Relaxed surfaces of FeMnSi (P-62m)

Miller indices refer to the conventional cell with roughly a = 6.2 Å, c = 3.2 Å. A slab's termination, or an adsorbate's site, needn't be the most stable one. Unless it was free, the lattice is the bulk crystal's, which may come from another functional.

A (11-21) slab (15 Fe, 15 Mn and 15 Si atoms, net moment 79.8 μB), relaxed in r2SCAN with the first 15 atoms held:
45
Lattice="7.0906 0 0 -1.5454 6.9201 0 0 0 24.2489" pbc="T T F"
Mn 3.125 0.442 10.221
Mn -0.25 3.146 10.221
Si 5.545 1.021 10.463
Si -0.212 5.634 10.463
Si 3.333 4.16 11.571
Fe 1.894 2.364 11.651
Mn 0.246 0.307 12.055
Fe 5.544 4.545 12.084
Fe 3.228 6.401 12.084
Mn 4.458 2.106 12.436
Mn 1.083 4.81 12.436
Si 2.666 0.378 12.678
Si -0.212 2.685 12.678
Si 4.666 5.823 13.786
Fe 3.228 4.028 13.867
Si 0.649 0.809 6.976
Fe 4.801 5.991 7.311
Fe 2.825 1.311 7.647
Fe 0.664 3.043 7.647
Mn 3.155 3.938 7.68
Si 5.6 3.94 8.042
Si 2.625 6.324 8.042
Mn 5.567 1.463 8.066
Mn 0.214 5.752 8.066
Fe 0.596 0.744 9.395
Si 2.048 2.556 9.429
Fe 4.266 2.893 9.836
Fe 1.893 4.794 9.836
Mn 4.467 5.574 9.785
Fe 6.133 1.128 14.347
Mn 1.553 1.937 14.305
Fe -0.236 6.232 14.347
Mn 5.794 3.766 14.621
Mn 2.413 6.476 14.621
Si 3.985 2.044 14.873
Si 1.127 4.334 14.873
Fe 4.515 5.635 16.108
Si 0.404 0.504 16.216
Mn 2.921 3.645 16.434
Fe 2.635 0.954 16.512
Fe 0.357 2.78 16.512
Mn 5.241 1.215 16.808
Mn 0.043 5.38 16.808
Si 5.333 3.675 17.103
Si 2.425 6.005 17.103

A (30-32) slab (27 Fe, 27 Mn and 27 Si atoms, net moment 143.8 μB), relaxed in r2SCAN:
81
Lattice="6.3893 0 0 0 14.4066 0 0 0 24.1886" pbc="T T F"
Si 0.069 0.941 7.226
Si 3.223 3.352 7.345
Mn 4.416 10.906 7.272
Fe 5.471 13.296 7.253
Mn 3.978 1.031 7.448
Fe 4.806 8.114 7.397
Si 3.185 13.05 7.426
Fe 5.586 3.072 7.62
Mn 4.399 5.475 7.703
Si 0.072 6.682 8.33
Fe 2.412 7.057 8.305
Mn 1.348 4.56 8.429
Si 3.03 9.248 8.389
Fe 1.693 1.988 8.491
Si 0.054 11.55 8.45
Mn 0.601 9.106 8.625
Fe 2.323 11.378 8.789
Mn 1.196 13.747 8.756
Fe 5.56 0.842 9.477
Mn 4.492 12.791 9.575
Si 3.17 0.528 9.706
Fe 4.856 10.137 9.684
Si 0.03 2.947 9.776
Mn 3.884 2.919 9.835
Si 3.203 5.382 9.819
Mn 4.51 7.533 9.837
Fe 5.563 5.052 9.938
Mn 1.182 6.633 10.624
Fe 2.33 9.044 10.618
Si 6.361 8.78 10.948
Mn 0.69 11.169 10.88
Si 3.191 11.15 10.93
Fe 1.746 3.92 10.953
Si 0.003 13.567 10.952
Fe 2.331 13.264 11.139
Mn 1.265 1.294 11.156
Mn 4.392 0.378 11.889
Fe 5.546 2.806 11.885
Si 3.198 7.307 11.985
Si 0.025 4.921 12.094
Mn 3.95 4.921 12.094
Fe 4.902 12.125 12.094
Si 3.198 2.536 12.204
Fe 5.546 7.036 12.304
Mn 4.392 9.465 12.3
Mn 1.265 8.549 13.032
Fe 2.331 10.985 13.049
Si 6.361 1.063 13.24
Fe 1.746 5.923 13.235
Si 0.003 10.683 13.236
Mn 0.69 13.08 13.309
Si 3.191 13.099 13.259
Fe 2.33 0.798 13.57
Mn 1.182 3.21 13.564
Fe 5.563 4.791 14.251
Mn 4.51 2.309 14.351
Si 3.203 4.461 14.37
Si 0.03 6.896 14.412
Mn 3.884 6.924 14.353
Si 3.17 9.315 14.483
Fe 4.856 14.112 14.504
Mn 4.492 11.458 14.613
Fe 5.56 9.001 14.711
Mn 1.196 10.503 15.432
Fe 2.323 12.872 15.399
Mn 0.601 0.737 15.564
Fe 1.693 7.855 15.697
Si 0.054 12.699 15.739
Si 3.03 0.595 15.8
Mn 1.348 5.283 15.76
Fe 2.412 2.786 15.884
Si 0.072 3.161 15.859
Mn 4.399 4.367 16.485
Fe 5.586 6.771 16.568
Mn 3.978 8.812 16.741
Fe 4.806 1.729 16.792
Si 3.223 6.49 16.843
Si 3.185 11.199 16.763
Fe 5.471 10.954 16.936
Mn 4.416 13.343 16.916
Si 0.069 8.902 16.963

A (10-11) slab (12 Fe, 12 Mn and 12 Si atoms, net moment 63.3 μB), relaxed in r2SCAN with the first 14 atoms held:
36
Lattice="6.3893 0 0 3.1946 6.3301 0 0 0 24.7368" pbc="T T F"
Fe 5.532 0.196 10.548
Si 6.389 6.211 10.723
Mn 3.893 2.24 11.171
Si 6.389 2.24 11.171
Si 3.195 4.599 11.619
Fe 5.532 4.284 11.794
Mn 1.248 0.35 12.222
Fe 1.714 2.987 12.515
Mn 7.638 5.623 12.809
Fe 5.532 1.69 13.236
Si 3.195 1.375 13.411
Mn 3.893 3.734 13.859
Si 6.389 3.734 13.859
Si 3.195 6.092 14.307
Fe 4.857 6.21 7.243
Mn 7.668 2.619 7.567
Si 6.439 4.671 7.948
Fe 8.759 5.012 7.918
Si 6.247 0.786 8.376
Mn 3.802 0.71 8.523
Si 3.256 3.106 8.874
Fe 5.53 2.812 9.115
Mn 4.469 5.184 9.51
Fe 1.678 1.466 9.798
Mn 7.637 4.133 10.121
Fe 5.548 5.771 14.539
Mn 1.263 1.853 14.869
Fe 8.071 4.485 15.229
Mn 4.44 0.74 15.52
Fe 5.541 3.197 15.937
Si 3.264 2.858 16.177
Mn 3.872 5.234 16.498
Si 6.377 5.247 16.717
Fe 2.27 0.956 17.039
Si 6.372 1.263 16.978
Mn 7.629 3.293 17.438

A (0001) slab (12 Fe, 12 Mn and 12 Si atoms, net moment 61.8 μB), relaxed in r2SCAN with the first 18 atoms held:
36
Lattice="6.3893 0 0 -3.1946 5.5333 0 0 0 25.0413" pbc="T T F"
Fe 1.714 0 10.215
Fe -0.857 1.484 10.215
Si 3.195 1.844 10.215
Si 0 3.689 10.215
Fe 2.338 4.049 10.215
Si 0 0 11.752
Mn 3.893 0 11.752
Mn 1.248 2.162 11.752
Mn -1.946 3.371 11.752
Fe 1.714 0 13.289
Fe -0.857 1.484 13.289
Si 3.195 1.844 13.289
Si 0 3.689 13.289
Fe 2.338 4.049 13.289
Si 0 0 14.827
Mn 3.893 0 14.827
Mn 1.248 2.162 14.827
Mn -1.946 3.371 14.827
Si 3.195 1.844 7.141
Si 0 3.689 7.141
Fe 1.791 0 7.244
Fe -0.895 1.551 7.244
Fe 2.299 3.982 7.244
Si 0 0 8.721
Mn 3.888 0 8.68
Mn 1.25 2.166 8.68
Mn -1.944 3.367 8.68
Si 3.195 1.844 16.348
Si 0 3.689 16.348
Fe 1.683 0 16.414
Fe -0.842 1.458 16.414
Fe 2.353 4.075 16.414
Mn 3.911 0 17.786
Mn 1.239 2.146 17.786
Mn -1.955 3.387 17.786
Si 0 0 18.056

A (20-21) slab (18 Fe, 18 Mn and 18 Si atoms, net moment 95.3 μB), relaxed in r2SCAN with the first 20 atoms held:
54
Lattice="6.3893 0 0 3.1946 8.2723 0 0 0 26.0407" pbc="T T F"
Mn 7.638 7.16 10.674
Fe 8.103 4.571 11.253
Mn 1.248 1.982 11.832
Si 3.195 8.09 11.939
Fe 5.532 7.849 12.207
Mn 3.893 5.714 12.282
Si 6.389 5.714 12.282
Fe 5.532 3.578 12.356
Si 3.195 3.337 12.624
Mn 4.443 1.173 12.731
Fe 8.103 6.857 13.31
Mn 7.638 4.268 13.889
Si 6.389 2.104 13.995
Fe 2.338 1.863 14.263
Mn 3.893 7.999 14.338
Si 6.389 7.999 14.338
Fe 5.532 5.864 14.413
Si 3.195 5.623 14.681
Mn 4.443 3.459 14.787
Fe 4.908 0.87 15.366
Fe 4.847 8.214 7.271
Si 3.217 3.441 7.778
Mn 4.376 5.636 7.837
Si 6.289 1.218 8.039
Fe 5.514 3.361 8.109
Fe 8.815 7.312 8.22
Mn 3.873 1.087 8.271
Si 6.475 6.917 8.355
Mn 7.755 4.825 8.687
Fe 1.681 2.264 9.087
Mn 4.49 7.966 9.733
Si 3.211 5.841 9.944
Fe 5.561 5.524 10.117
Si 6.412 3.412 10.239
Fe 5.539 1.296 10.273
Mn 3.883 3.416 10.255
Si 3.177 1.061 10.59
Mn 7.599 6.516 15.973
Si 6.363 4.362 16.056
Si 3.194 2.012 16.381
Mn 7.084 2.008 16.367
Fe 2.36 4.15 16.354
Fe 5.54 8.164 16.482
Si 3.192 7.857 16.664
Mn 4.504 5.73 16.926
Fe 4.873 3.119 17.491
Mn 4.523 0.593 17.934
Si 6.426 6.739 18.232
Fe 8.737 6.408 18.346
Mn 7.127 4.347 18.371
Fe 2.34 2.192 18.535
Si 3.262 4.351 18.576
Mn 4.392 8.08 18.74
Si 6.41 2.007 18.832
